Relaxed crystal structures

ZrRh (Cmcm), relaxed in r2SCAN:
{"group": "Cmcm", "cell": {"a": 3.387, "b": 19.688, "c": 4.336}, "sites": [["Zr", "4c", 0, 0.0617, 0.25], ["Zr", "4c", 0, 0.8049, 0.25], ["Rh", "4c", 0, 0.4434, 0.25], ["Rh", "4c", 0, 0.6683, 0.25]]}

ZrS (P4/nmm), relaxed in r2SCAN:
{"group": "P4/nmm", "origin": 2, "cell": {"a": 3.602, "c": 5.552}, "sites": [["Zr", "2c", 0.25, 0.25, 0.1861], ["S", "2c", 0.25, 0.25, 0.7036]]}

ZrP (P63/mmc), relaxed in PBEsol:
{"group": "P6_3/mmc", "cell": {"a": 3.663, "c": 12.481}, "sites": [["Zr", "4f", "1/3", "2/3", 0.1158], ["P", "2a", 0, 0, 0], ["P", "2d", "1/3", "2/3", 0.75]]}
